Relaxed point defects in Li4Cu2PAs (Pmn21)

Each is one defect in a periodic cell, named by the atoms that it adds and removes. Nearby atoms may have rearranged, and its site needn't be the most stable one. Unless it was free, the lattice is the bulk crystal's, which may come from another functional.

One Cu vacancy (As8Cu15Li32P8, net moment 1 μB), relaxed in r2SCAN:
63
Lattice="0 0 -10.9421 -7.5969 6.6177 -5.4711 15.1939 0 21.8843" pbc="T T T"
P -3.812 6.008 -11.058
Li -6.111 5.9 -9.831
Cu -3.805 4.401 -9.559
Li -1.43 2.55 -9.172
P 0 0.688 -8.282
Li 2.206 0.863 -7.005
Li -2.373 4.15 -6.565
As 0 3.745 -5.6
P -3.806 5.988 -5.599
Li -1.478 5.862 -4.458
Li -6.119 5.89 -4.337
Cu 3.788 1.007 -4.151
Cu -3.792 4.384 -4.104
Li -1.464 2.534 -3.818
Li 1.464 2.534 -3.818
P 0 0.675 -2.846
As 3.792 2.692 -2.585
Li 5.28 0.749 -1.645
Li 2.3 0.76 -1.629
Cu 0 2.295 -1.363
Cu 0 5.632 -1.439
Li -2.334 4.117 -1.022
Li 2.334 4.117 -1.022
P 3.812 6.008 -0.116
As 0 3.982 0.168
Li -1.496 5.926 1.083
Li 1.496 5.926 1.083
Cu 3.774 0.997 1.303
Cu 3.805 4.401 1.383
Li 6.118 2.498 1.648
Li 1.43 2.55 1.77
P 7.597 0.603 2.562
As 3.809 2.677 2.871
Li 5.259 0.701 3.772
Cu 0 5.564 3.973
Cu 7.597 2.194 4.089
Li 2.373 4.15 4.377
Li 5.281 4.119 4.401
P 3.806 5.988 5.343
As 7.597 3.933 5.579
Li 1.478 5.862 6.484
Li 6.119 5.89 6.605
Cu 11.406 1.007 6.791
Cu 3.792 4.384 6.838
Li 6.119 2.522 7.142
Li 9.075 2.522 7.142
P 7.597 0.658 8.106
As 11.402 2.692 8.357
Li 9.914 0.749 9.298
Li 12.894 0.76 9.313
Cu 7.597 5.629 9.467
Cu 7.597 2.277 9.584
Li 5.274 4.16 9.867
Li 9.92 4.16 9.867
As 7.597 3.982 11.086
Li 6.111 5.9 12.054
Cu 11.42 0.997 12.245
Li 9.076 2.498 12.59
As 11.385 2.677 13.813
Li 9.934 0.701 14.714
Li 12.988 0.863 14.88
Cu 7.597 5.662 14.995
Li 9.913 4.119 15.343
